Relaxed structures from a DFT study of an N dangling bond (backed by two Si) near the interface of Si3N4 on the polar faces of Al0.25Ga0.75N

They can include metastable forms and reference structures, such as a clean host or a free molecule. Learned potentials proposed many of the starting structures, and made any amorphous part.

A reaction's end (Al20Ga55H22N146Si50, net moment 1 μB), relaxed in r2SCAN:
293
Lattice="11.4786 0 0 -0.4415 11.4701 0 -0.3003 -0.2072 23.7841" pbc="T T T"
H 7.337 10.312 0.022
N 10.206 1.189 0.475
N 0.042 6.632 0.541
N 9.181 4.404 0.671
N 6.996 1.978 0.777
N 3.836 2.718 0.834
N 0.753 3.521 0.836
N 6.095 5.026 0.765
N 2.127 8.9 0.85
N 4.305 11.078 0.771
N 3.105 5.807 0.941
N 8.313 7.368 0.925
N 5.25 8.043 0.907
N 10.575 9.67 0.912
N 1.641 0.409 0.952
N 7.483 10.421 1.014
Ga 8.75 2.49 1.234
Al 9.261 10.967 1.343
Ga 6.543 0.273 1.414
Ga 3.364 0.895 1.436
Al 0.41 1.675 1.353
Ga 5.695 3.187 1.393
Ga 10.956 4.869 1.398
Ga 7.842 5.569 1.441
Al 4.768 6.269 1.446
Ga 1.794 7.049 1.374
Ga 10.144 7.847 1.359
Ga 2.582 4.099 1.455
Ga 6.994 8.63 1.542
Ga 3.908 9.33 1.493
Al 0.852 10.187 1.454
N 8.795 2.513 3.246
N 0.362 1.754 3.271
N 10.968 4.844 3.309
N 10.106 7.836 3.313
N 9.23 10.94 3.253
N 6.53 0.204 3.364
N 3.496 0.956 3.382
N 5.667 3.32 3.351
N 2.579 4.056 3.402
N 7.829 5.544 3.364
N 4.828 6.328 3.368
N 1.739 7.112 3.372
N 3.902 9.319 3.419
N 0.872 10.079 3.352
N 6.952 8.611 3.451
Ga 1.69 0.45 3.928
Ga 10.102 1.245 3.947
Ga 7.002 2.011 3.925
Ga 9.205 4.284 3.948
Al 3.046 5.828 3.923
Ga 10.552 9.647 3.939
Ga 3.907 2.754 3.984
Ga 0.808 3.517 3.964
Al 6.091 5.055 3.969
Ga -0.027 6.604 3.997
Ga 8.333 7.339 3.98
Al 5.221 8.077 4.012
Al 2.145 8.853 4.004
Ga 7.456 10.434 3.972
Ga 4.348 11.143 4.031
N 3.001 5.842 5.848
N 1.696 0.462 5.897
N 10.1 1.228 5.897
N 6.99 1.956 5.897
N 3.897 2.75 5.926
N 0.777 3.543 5.918
N 9.255 4.298 5.898
N 6.108 5.041 5.854
N -0.027 6.555 5.946
N 8.336 7.358 5.915
N 5.193 8.128 5.891
N 2.168 8.849 5.903
N 10.538 9.65 5.888
N 7.423 10.455 5.923
N 4.371 11.129 5.983
Al 6.548 0.213 6.53
Ga 8.762 2.498 6.511
Ga 5.671 3.257 6.53
Ga 2.571 4.05 6.521
Al 10.985 4.799 6.522
Ga 7.875 5.555 6.495
Ga 4.776 6.318 6.514
Al 1.724 7.093 6.494
Ga 10.115 7.871 6.532
Ga 6.978 8.642 6.504
Al 3.896 9.365 6.524
Ga 9.212 10.916 6.543
Ga 3.456 0.964 6.563
Ga 0.387 1.738 6.561
Ga 0.835 10.145 6.551
N 6.536 0.215 8.433
N 10.992 4.788 8.416
N 7.826 5.551 8.429
N 1.727 7.094 8.381
N 6.945 8.625 8.447
N 3.922 9.329 8.412
N 3.422 1.001 8.525
N 0.418 1.7 8.53
N 8.757 2.5 8.452
N 5.63 3.282 8.487
N 2.611 4.005 8.482
N 4.827 6.314 8.472
N 10.107 7.909 8.473
N 0.847 10.191 8.523
N 9.212 10.914 8.493
Ga 9.199 4.31 9.024
Al 6.106 5.03 9.046
Ga -0.039 6.601 9.024
Ga 8.315 7.358 9.01
Al 5.221 8.089 9.025
Ga 10.087 1.234 9.109
Ga 6.979 1.997 9.089
Al 3.898 2.756 9.102
Ga 0.842 3.516 9.132
Ga 3.021 5.812 9.088
Ga 2.154 8.856 9.11
Ga 7.427 10.408 9.081
Ga 4.309 11.134 9.063
Al 1.718 0.453 9.17
Ga 10.559 9.692 9.188
N 9.192 4.311 10.945
N 6.125 5 10.938
N -0.02 6.641 10.946
N 8.34 7.38 10.918
N 5.206 8.086 10.91
N 3.9 2.765 11.001
N 2.962 5.84 11.034
N 7.428 10.411 11.042
N 4.26 11.049 11.003
N 1.685 0.455 11.095
N 10.067 1.295 11.053
N 7.036 1.98 11.06
N 0.816 3.495 11.131
N 2.176 8.805 11.076
N 10.556 9.754 11.207
Ga 10.963 4.865 11.522
Ga 4.78 6.271 11.55
Ga 6.462 0.167 11.585
Al 8.783 2.578 11.573
Ga 5.667 3.23 11.628
Ga 7.857 5.617 11.572
Ga 10.095 7.9 11.596
Ga 6.979 8.596 11.553
Al 3.925 9.267 11.6
Ga 3.474 0.969 11.71
Al 0.349 1.707 11.654
Al 1.666 7.069 11.67
Ga 2.6 4.058 11.781
Ga 9.128 11.025 11.755
Ga 0.941 10.117 11.865
H 0.225 1.514 13.232
H 3.723 1.129 13.288
N 6.087 0.01 13.416
N 8.932 2.947 13.378
N 10.786 5.2 13.446
N 5 6.111 13.447
N 6.97 8.281 13.438
N 8.064 5.765 13.485
N 1.386 7.152 13.541
N 9.981 7.814 13.489
N 4.051 8.695 13.546
N 5.569 3.146 13.723
N 2.944 4.281 13.656
N 9.016 0 13.796
N 1.571 9.834 13.808
H 6.541 3.398 13.939
H -0.024 4.534 13.867
Si 9.139 4.566 13.927
H 4.254 9.629 13.941
Si 8.381 7.409 13.99
Si 5.48 7.62 14.032
Si -0.222 6.84 14.107
Si 4.548 4.66 14.207
H 0.439 2.659 14.294
Si 2.376 8.345 14.303
H 9.318 10.977 14.35
Si 5.598 1.347 14.44
Si 6.952 11.188 14.476
Si 8.831 1.726 14.558
N 0.545 3.396 15.004
N 7.253 1.388 15.138
Si 2.165 3.907 15.12
Si 0.887 10.609 15.098
N 1.525 0.809 15.37
N 10.665 10.659 15.51
N 9.193 4.326 15.597
N 3.364 2.747 15.707
N 5.679 7.657 15.743
N 8.439 7.834 15.696
N 4.651 0.472 15.764
N 10.087 1.848 15.755
N 6.583 10.179 15.778
N 4.701 4.845 15.94
N -0.394 6.789 15.858
Si 10.608 3.467 16.026
N 2.803 8.046 15.992
Si -0.11 0.817 16.119
Si 3.016 1.186 16.14
H 9.026 5.121 16.198
N 1.941 5.264 16.248
Si 7.025 8.588 16.283
Si 9.783 7.576 16.722
Si 4.367 7.928 16.739
N 1.266 10.016 16.743
Si 4.533 3.355 16.835
Si 5.263 10.871 16.765
H 6.421 2.079 16.916
Si 3.435 5.4 17.05
Si 0.49 5.766 17.005
Si -0.382 10.207 17.14
Si 2.507 9.166 17.416
N 4.236 9.581 17.368
N 11.068 4.222 17.467
N 5.696 2.38 17.574
H 6.813 6.034 17.671
N 10.232 8.926 17.724
N -0.16 0.331 17.831
N 2.585 1.358 17.79
N 9.395 6.446 17.945
N 4.05 6.707 17.947
N 6.84 0.128 18.018
N 7.069 8.772 17.997
N 3.487 4.013 18.052
H 1.998 0.634 18.177
N 0.595 6.784 18.439
H 8.767 2.139 18.504
Si 7.925 5.985 18.633
Si 7.357 10.369 18.722
Si 2.664 2.74 18.793
Si 10.068 3.892 18.91
Si 5.914 1.289 19
N 9.659 2.209 18.988
N 8.357 4.428 19.192
Si 10.559 6.542 19.229
N 2.172 8.837 19.177
Si 10.382 0.678 19.277
N 8.961 10.684 19.339
Si 10.079 9.314 19.416
Si 6.495 8.128 19.561
Si 4.269 6.284 19.67
N 4.981 -0.049 19.807
N 1.292 3.037 19.826
Si 1.6 7.278 19.798
N 10.93 5.002 19.927
N 3.813 2.321 19.975
N 5.424 4.915 20.014
N 0.092 9.889 20.033
N 2.555 5.87 20.13
N 7.496 6.862 20.081
N 4.889 7.928 20.121
N 6.398 2.485 20.226
N 9.892 7.82 20.182
N 6.63 9.758 20.162
Si 7.115 4.047 20.29
N 2.164 0.35 20.377
Si 1.748 10.108 20.381
Si 1.119 4.661 20.469
Si 4.895 3.387 20.609
Si 4.777 9.745 20.649
Si 3.791 0.768 20.657
Si 1.123 1.593 20.91
N 11.002 0.914 20.976
Si 8.672 7.369 21.316
N 0.697 7.397 21.418
H 0.129 8.238 21.356
N 3.134 9.889 21.512
Si 7.232 10.082 21.77
N 8.373 0.258 22.017
N 7.351 4.324 22.029
H 10.587 10.241 22.111
N 0.768 4.839 22.184
N 9.544 6.033 22.206
N 8.124 8.703 22.189
H 9.956 9.835 22.163
N 4.087 0.956 22.335
N 4.508 3.659 22.267
N 5.517 10.152 22.256
H 7.579 0.81 22.363
Si 9.823 1.226 22.36
N 1.669 2.302 22.395
N 10.115 3.02 22.37
H 5.482 6.148 22.394
Si -0.169 6.251 22.505
Si 8.963 4.398 22.68
Si 5.769 4.756 22.796
Si 4.043 10.834 22.806
Si 3.424 2.422 22.898
Si 0.372 3.352 22.896
H 1.889 8.686 23.612
H 7.959 7.331 23.698
H 4.983 7.895 23.67
H 10.297 9.474 23.676

A reaction's end (Al20Ga55H22N146Si50, net moment 1 μB), relaxed in r2SCAN:
293
Lattice="11.4786 0 0 -0.4415 11.4701 0 -0.3003 -0.2072 23.7841" pbc="T T T"
H 7.402 10.321 0.043
N 0.026 6.625 0.536
N 9.159 4.404 0.674
N 6.941 1.994 0.814
N 3.792 2.714 0.813
N 0.727 3.498 0.824
N 6.065 5.027 0.762
N 4.285 11.081 0.763
N 3.076 5.807 0.941
N 8.283 7.375 0.916
N 5.213 8.042 0.906
N 2.09 8.91 0.85
N 10.517 9.698 0.88
N 1.602 0.432 0.993
N 7.454 10.415 1.046
N 10.079 1.232 1.133
Ga 8.659 2.529 1.329
Ga 10.124 7.852 1.337
Ga 6.519 0.277 1.423
Ga 3.339 0.894 1.438
Ga 5.639 3.194 1.403
Ga 2.549 4.098 1.446
Ga 10.936 4.858 1.395
Ga 7.818 5.573 1.436
Al 4.739 6.268 1.445
Ga 1.769 7.053 1.376
Al 0.805 10.199 1.442
Al 0.401 1.696 1.478
Ga 6.954 8.625 1.546
Ga 3.875 9.337 1.491
Al 9.201 10.917 1.514
N 8.743 2.529 3.338
N 10.948 4.834 3.312
N 10.088 7.83 3.301
N 6.512 0.198 3.38
N 3.48 0.952 3.388
N 0.366 1.761 3.373
N 5.63 3.322 3.364
N 2.556 4.056 3.399
N 7.807 5.546 3.362
N 4.805 6.325 3.367
N 1.719 7.109 3.374
N 3.879 9.318 3.418
N 0.841 10.072 3.351
N 9.197 10.892 3.382
N 6.923 8.602 3.456
Al 3.027 5.825 3.923
Ga 1.684 0.435 3.957
Ga 10.076 1.244 3.979
Ga 6.957 2.009 3.958
Ga 3.878 2.753 3.995
Ga 0.797 3.532 4.003
Ga 9.183 4.298 3.977
Al 6.069 5.054 3.973
Ga -0.048 6.597 3.994
Ga 8.313 7.338 3.979
Al 5.194 8.071 4.014
Al 2.123 8.851 4.003
Ga 10.544 9.619 3.986
Ga 7.411 10.415 4.021
Ga 4.329 11.14 4.039
N 2.989 5.837 5.849
N 1.689 0.45 5.921
N 10.085 1.225 5.93
N 6.966 1.951 5.925
N 3.88 2.746 5.936
N 0.767 3.547 5.948
N 9.243 4.304 5.922
N 6.096 5.039 5.858
N -0.04 6.551 5.946
N 8.325 7.357 5.916
N 5.179 8.123 5.894
N 2.157 8.845 5.904
N 10.535 9.637 5.923
N 7.399 10.446 5.96
N 4.356 11.124 5.991
Ga 8.746 2.498 6.523
Ga 5.653 3.258 6.54
Ga 2.562 4.05 6.536
Al 10.974 4.801 6.54
Ga 7.86 5.557 6.504
Ga 4.763 6.315 6.518
Al 1.713 7.088 6.493
Ga 10.103 7.859 6.547
Ga 6.962 8.631 6.517
Al 3.884 9.36 6.528
Al 6.529 0.208 6.552
Ga 3.447 0.96 6.577
Ga 0.378 1.734 6.572
Ga 0.83 10.136 6.573
Ga 9.2 10.909 6.555
N 6.527 0.21 8.449
N 10.989 4.786 8.43
N 7.82 5.551 8.435
N 1.723 7.088 8.38
N 3.92 9.323 8.415
N 3.42 0.997 8.536
N 0.417 1.695 8.541
N 8.75 2.499 8.463
N 5.624 3.282 8.495
N 2.609 4.002 8.492
N 4.823 6.311 8.475
N 10.103 7.901 8.484
N 6.942 8.616 8.456
N 0.847 10.185 8.539
N 9.208 10.908 8.504
Ga 9.194 4.31 9.028
Ga -0.039 6.597 9.032
Ga 8.311 7.352 9.021
Al 5.219 8.085 9.03
Ga 10.084 1.231 9.11
Ga 6.973 1.994 9.092
Al 3.896 2.752 9.109
Ga 0.84 3.512 9.139
Al 6.103 5.029 9.05
Ga 3.019 5.81 9.089
Ga 2.155 8.847 9.113
Ga 7.424 10.401 9.084
Ga 4.303 11.127 9.073
Al 1.717 0.45 9.179
Ga 10.556 9.686 9.193
N 9.195 4.313 10.947
N 6.132 4.996 10.94
N 8.348 7.376 10.926
N 5.216 8.084 10.912
N 3.905 2.759 11.005
N 2.971 5.836 11.033
N -0.011 6.637 10.95
N 7.433 10.405 11.04
N 4.261 11.042 11.01
N 1.691 0.452 11.105
N 10.07 1.292 11.051
N 7.038 1.975 11.058
N 0.822 3.492 11.136
N 2.188 8.793 11.072
N 10.563 9.75 11.208
Ga 10.968 4.862 11.521
Ga 4.788 6.271 11.546
Ga 6.468 0.161 11.58
Al 8.785 2.577 11.562
Ga 5.673 3.225 11.625
Ga 7.862 5.616 11.582
Ga 10.104 7.896 11.597
Ga 6.989 8.593 11.557
Al 3.933 9.26 11.606
Ga 3.482 0.965 11.717
Al 0.35 1.704 11.653
Al 1.677 7.062 11.669
Ga 9.133 11.02 11.749
Ga 2.61 4.055 11.778
Ga 0.954 10.105 11.852
H 0.211 1.522 13.23
H 3.755 1.134 13.292
N 6.105 0.001 13.41
N 8.933 2.95 13.362
N 10.799 5.194 13.447
N 5.029 6.112 13.436
N 6.998 8.286 13.443
N 8.082 5.77 13.496
N 1.409 7.135 13.541
N 10.007 7.811 13.488
N 4.082 8.68 13.546
N 2.974 4.285 13.644
N 5.596 3.143 13.712
N 9.029 -0.01 13.775
N 1.634 9.813 13.768
H 6.572 3.392 13.919
H -0.006 4.531 13.859
Si 9.151 4.561 13.925
H 4.275 9.616 13.941
Si 8.41 7.414 13.997
Si 5.51 7.616 14.032
Si -0.2 6.833 14.105
Si 4.58 4.66 14.191
H 0.476 2.671 14.261
Si 2.411 8.321 14.298
H 9.34 10.967 14.315
Si 5.622 1.343 14.427
Si 8.848 1.717 14.527
Si 6.97 11.177 14.467
N 0.585 3.389 14.992
Si 0.958 10.597 15.047
N 7.278 1.381 15.125
Si 2.203 3.909 15.109
N 1.584 0.802 15.293
N 10.723 10.634 15.417
N 9.211 4.304 15.593
N 10.13 1.833 15.69
N 3.409 2.755 15.688
N 5.705 7.655 15.742
N 8.479 7.855 15.702
N 4.681 0.471 15.751
N 6.606 10.177 15.776
N 4.744 4.856 15.918
N -0.365 6.786 15.855
Si -0.055 0.804 16.002
Si 10.639 3.452 16
N 2.827 8.034 15.992
Si 3.055 1.189 16.102
H 9.061 5.104 16.194
N 1.978 5.255 16.242
Si 7.05 8.588 16.281
Si 9.823 7.58 16.729
Si 4.391 7.937 16.737
N 1.311 10.025 16.697
Si 4.588 3.365 16.808
Si 5.282 10.871 16.76
H 6.461 2.065 16.9
Si 3.48 5.41 17.031
Si 0.522 5.753 16.99
Si -0.35 10.196 17.052
N -0.389 4.223 17.435
Si 2.52 9.166 17.425
N 4.253 9.584 17.364
N 5.744 2.388 17.556
N -0.114 0.327 17.709
N 2.605 1.375 17.741
H 6.816 6.067 17.691
N 10.33 8.926 17.741
N 9.408 6.441 17.931
N 4.081 6.713 17.944
N 6.853 0.13 18.007
N 3.557 4.025 18.03
N 7.087 8.769 17.992
H 2.06 0.636 18.158
H 8.719 2.203 18.234
N 0.616 6.744 18.433
Si 7.935 6.016 18.644
Si 2.731 2.754 18.742
Si 7.38 10.37 18.701
N 9.583 2.228 18.769
Si 10.046 3.907 18.846
Si 10.354 0.728 19.035
Si 5.923 1.296 18.992
N 8.355 4.454 19.193
Si 10.576 6.514 19.218
N 2.113 8.854 19.165
N 9 10.701 19.243
Si 10.128 9.321 19.442
Si 6.515 8.142 19.56
Si 4.287 6.292 19.667
N 5.009 -0.066 19.798
N 1.381 3.083 19.766
Si 1.612 7.277 19.78
N 3.874 2.283 19.917
N 10.931 4.964 19.907
N 5.434 4.911 20.018
N 2.579 5.88 20.125
N 7.51 6.883 20.099
N 9.911 7.798 20.143
N 4.909 7.94 20.116
N 6.427 2.484 20.23
N 6.67 9.768 20.156
N 2.173 0.33 20.301
Si 7.111 4.066 20.285
N -0.021 9.92 20.413
Si 1.728 10.078 20.4
Si 1.141 4.669 20.451
Si 3.799 0.736 20.626
N 11.021 1.056 20.634
Si 4.908 3.371 20.603
Si 4.798 9.748 20.643
Si 1.163 1.637 20.774
H -0.371 10.771 20.859
Si 8.712 7.398 21.312
N 0.699 7.361 21.404
H 0.15 8.221 21.368
N 3.145 9.89 21.506
Si 7.273 10.118 21.756
N 8.403 0.318 21.913
H 7.599 0.952 21.937
Si 9.914 1.233 21.989
N 7.33 4.33 22.031
N 4.482 3.646 22.249
N 0.755 4.8 22.171
N 9.543 6.023 22.199
N 8.23 8.778 22.171
N 5.543 10.168 22.247
N 4.068 0.947 22.309
N 1.638 2.266 22.329
N 10.078 2.979 22.363
H 5.446 6.141 22.39
Si -0.169 6.226 22.494
Si 8.938 4.384 22.679
Si 5.741 4.751 22.791
Si 4.053 10.835 22.796
Si 3.393 2.405 22.874
Si 0.348 3.303 22.877
H 10.717 0.554 23.052
H 1.855 8.69 23.612
H 10.12 9.515 23.643
H 7.931 7.325 23.689
H 4.948 7.893 23.669

A reaction's end (Al20Ga55H22N146Si50, net moment 1 μB), relaxed in r2SCAN:
293
Lattice="11.4786 0 0 -0.4415 11.4701 0 -0.3003 -0.2072 23.7841" pbc="T T T"
H 7.297 10.319 0.017
N 10.209 1.193 0.474
N 0.046 6.635 0.54
N 9.185 4.405 0.668
N 6.996 1.98 0.777
N 3.838 2.719 0.833
N 0.754 3.524 0.836
N 6.096 5.028 0.763
N 10.565 9.681 0.847
N 4.307 11.081 0.773
N 3.105 5.808 0.941
N 8.309 7.37 0.915
N 5.247 8.044 0.906
N 2.127 8.904 0.852
N 1.647 0.427 1.01
N 7.475 10.423 1.005
Ga 8.749 2.494 1.233
Ga 10.142 7.857 1.337
Al 9.254 10.969 1.322
Ga 6.542 0.277 1.417
Al 0.405 1.689 1.368
Ga 5.696 3.191 1.394
Ga 10.957 4.875 1.396
Ga 7.843 5.57 1.437
Al 4.768 6.271 1.445
Ga 1.796 7.052 1.375
Al 0.841 10.186 1.442
Ga 3.379 0.902 1.451
Ga 2.583 4.1 1.455
Ga 6.991 8.632 1.538
Ga 3.906 9.333 1.495
N 8.793 2.516 3.245
N 9.229 10.94 3.238
N 0.355 1.762 3.28
N 10.967 4.848 3.308
N 10.104 7.842 3.295
N 0.863 10.075 3.342
N 6.531 0.206 3.366
N 3.501 0.958 3.393
N 5.666 3.322 3.351
N 2.579 4.058 3.402
N 7.829 5.547 3.36
N 4.827 6.33 3.367
N 1.739 7.113 3.371
N 6.951 8.613 3.446
N 3.9 9.322 3.42
Ga 1.687 0.451 3.917
Ga 10.097 1.245 3.946
Ga 7 2.014 3.926
Ga 9.205 4.286 3.947
Al 3.045 5.83 3.923
Ga 10.546 9.649 3.936
Ga 3.907 2.758 3.989
Ga 0.807 3.523 3.968
Al 6.091 5.057 3.968
Ga -0.03 6.61 3.991
Ga 8.334 7.342 3.974
Al 5.219 8.079 4.011
Al 2.141 8.855 4.001
Ga 7.457 10.435 3.968
Ga 4.35 11.144 4.036
N 3 5.844 5.848
N 1.695 0.462 5.891
N 10.097 1.228 5.896
N 6.989 1.958 5.898
N 3.897 2.753 5.93
N 0.776 3.546 5.921
N 9.254 4.3 5.897
N 6.108 5.043 5.853
N -0.03 6.558 5.941
N 8.336 7.359 5.91
N 5.193 8.129 5.89
N 2.166 8.851 5.9
N 10.536 9.652 5.885
N 7.422 10.456 5.919
N 4.371 11.129 5.986
Al 6.549 0.214 6.531
Ga 8.761 2.5 6.512
Ga 5.671 3.259 6.531
Ga 2.571 4.052 6.523
Al 10.983 4.802 6.521
Ga 7.874 5.557 6.494
Ga 4.776 6.319 6.515
Al 1.722 7.095 6.492
Ga 10.114 7.873 6.531
Ga 6.977 8.643 6.502
Al 3.895 9.365 6.524
Ga 0.833 10.147 6.548
Ga 9.211 10.916 6.543
Ga 3.454 0.965 6.561
Ga 0.386 1.739 6.558
N 6.536 0.215 8.433
N 10.991 4.79 8.416
N 7.826 5.552 8.428
N 1.725 7.095 8.38
N 6.944 8.625 8.445
N 3.921 9.329 8.412
N 3.421 1.001 8.524
N 0.417 1.7 8.528
N 8.756 2.501 8.453
N 5.63 3.283 8.488
N 2.611 4.006 8.483
N 4.827 6.314 8.472
N 10.106 7.91 8.472
N 0.846 10.192 8.521
N 9.211 10.914 8.493
Ga 9.198 4.311 9.026
Al 6.106 5.031 9.047
Ga -0.04 6.602 9.025
Ga 8.314 7.359 9.011
Al 5.221 8.089 9.026
Ga 10.087 1.235 9.109
Ga 6.979 1.998 9.091
Al 3.898 2.756 9.101
Ga 0.841 3.516 9.132
Ga 3.02 5.814 9.088
Ga 2.152 8.857 9.11
Ga 7.427 10.408 9.082
Ga 4.308 11.134 9.063
Al 1.717 0.453 9.168
Ga 10.559 9.693 9.188
N 9.191 4.311 10.947
N 6.125 5 10.939
N -0.021 6.641 10.946
N 8.34 7.38 10.918
N 5.206 8.086 10.911
N 3.9 2.764 11
N 2.961 5.841 11.034
N 7.428 10.41 11.043
N 4.259 11.049 11.003
N 1.685 0.454 11.094
N 10.066 1.294 11.053
N 7.036 1.98 11.061
N 0.815 3.494 11.13
N 2.176 8.805 11.077
N 10.555 9.754 11.207
Ga 10.963 4.865 11.523
Ga 6.462 0.166 11.586
Al 8.783 2.578 11.575
Ga 5.667 3.229 11.628
Ga 7.857 5.617 11.575
Ga 4.78 6.271 11.551
Ga 10.094 7.9 11.598
Ga 6.978 8.595 11.556
Al 3.924 9.267 11.602
Ga 3.474 0.968 11.709
Al 0.349 1.706 11.653
Al 1.666 7.07 11.672
Ga 2.6 4.057 11.78
Ga 9.127 11.024 11.756
Ga 0.94 10.116 11.866
H 0.225 1.512 13.231
H 3.721 1.127 13.287
N 6.088 0.008 13.416
N 8.935 2.945 13.381
N 10.786 5.199 13.448
N 4.999 6.109 13.448
N 6.969 8.28 13.441
N 8.064 5.764 13.489
N 1.386 7.151 13.542
N 9.981 7.814 13.49
N 4.05 8.693 13.549
N 5.57 3.144 13.723
N 2.945 4.277 13.654
N 9.017 -0.003 13.798
N 1.569 9.831 13.811
H 6.543 3.396 13.939
H -0.024 4.534 13.868
Si 9.14 4.564 13.93
H 4.253 9.627 13.944
Si 8.382 7.409 13.995
Si 5.479 7.619 14.035
Si -0.223 6.84 14.109
Si 4.548 4.657 14.208
H 0.438 2.654 14.291
Si 2.375 8.343 14.308
Si 5.598 1.345 14.441
H 9.317 10.973 14.352
Si 6.951 11.184 14.479
Si 8.832 1.723 14.561
N 0.545 3.392 15.002
N 7.253 1.385 15.139
Si 2.166 3.903 15.117
Si 0.887 10.604 15.103
N 1.523 0.805 15.373
N 10.663 10.654 15.516
N 9.195 4.323 15.599
N 3.363 2.744 15.705
N 5.676 7.654 15.746
N 8.441 7.837 15.7
N 4.65 0.469 15.763
N 10.088 1.842 15.761
N 6.58 10.175 15.779
N 4.702 4.841 15.941
N -0.394 6.791 15.86
Si 10.61 3.462 16.026
N 2.8 8.044 15.998
Si -0.109 0.811 16.126
Si 3.016 1.182 16.139
H 9.031 5.117 16.203
N 1.943 5.26 16.242
Si 7.024 8.586 16.286
Si 9.785 7.58 16.729
Si 4.363 7.928 16.742
N 1.265 10.011 16.747
Si 4.532 3.351 16.835
Si 5.258 10.867 16.766
H 6.42 2.076 16.919
Si 3.435 5.397 17.05
Si 0.494 5.761 17
Si -0.385 10.2 17.143
Si 2.501 9.162 17.433
N 4.233 9.579 17.374
N 11.072 4.216 17.465
N 5.694 2.377 17.575
H 6.811 6.042 17.695
N 10.237 8.925 17.745
N -0.155 0.322 17.842
N 2.587 1.354 17.787
N 9.398 6.438 17.941
N 4.048 6.704 17.949
N 6.836 0.125 18.016
N 7.067 8.768 17.999
N 3.485 4.008 18.052
H 2.012 0.624 18.18
N 0.605 6.773 18.433
H 8.754 2.141 18.539
Si 7.931 5.988 18.647
Si 7.351 10.366 18.72
Si 2.664 2.734 18.793
Si 10.072 3.889 18.909
Si 5.912 1.285 19
N 9.663 2.208 18.992
N 8.361 4.427 19.197
Si 10.57 6.532 19.218
N 2.151 8.839 19.19
Si 10.375 0.673 19.278
N 8.95 10.688 19.333
Si 10.072 9.324 19.444
Si 6.502 8.126 19.567
Si 4.272 6.281 19.671
N 4.986 -0.054 19.809
N 1.291 3.025 19.829
Si 1.606 7.273 19.795
N 10.936 4.996 19.925
N 3.813 2.313 19.976
N 5.428 4.911 20.015
N 2.559 5.862 20.131
N 7.513 6.871 20.096
N 4.896 7.921 20.124
N 6.4 2.481 20.225
N 9.91 7.806 20.167
N 6.636 9.755 20.167
N 0.029 9.894 20.18
Si 7.115 4.044 20.291
N 2.159 0.336 20.357
Si 1.726 10.093 20.406
Si 1.124 4.655 20.468
Si 4.896 3.38 20.607
Si 3.786 0.754 20.651
Si 4.783 9.741 20.654
Si 1.123 1.579 20.908
N 10.998 0.889 20.983
Si 8.703 7.385 21.321
N 0.703 7.388 21.417
H 0.135 8.231 21.362
N 3.144 9.886 21.515
Si 7.261 10.094 21.767
N 8.371 0.276 22.014
N 7.354 4.322 22.03
N 0.775 4.831 22.184
N 9.555 6.033 22.208
N 8.204 8.747 22.179
N 4.079 0.947 22.332
N 4.509 3.652 22.265
N 5.533 10.148 22.26
H 7.572 0.828 22.35
Si 9.822 1.229 22.362
N 1.664 2.284 22.398
N 10.119 3.019 22.365
H 5.481 6.144 22.391
H 0.345 10.248 22.412
Si -0.158 6.246 22.505
Si 8.966 4.4 22.677
Si 5.769 4.753 22.793
Si 4.053 10.829 22.805
Si 3.426 2.415 22.896
Si 0.373 3.346 22.895
H 0.639 10.724 22.919
H 1.888 8.687 23.613
H 10.229 9.46 23.607
H 7.954 7.325 23.688
H 4.976 7.898 23.669
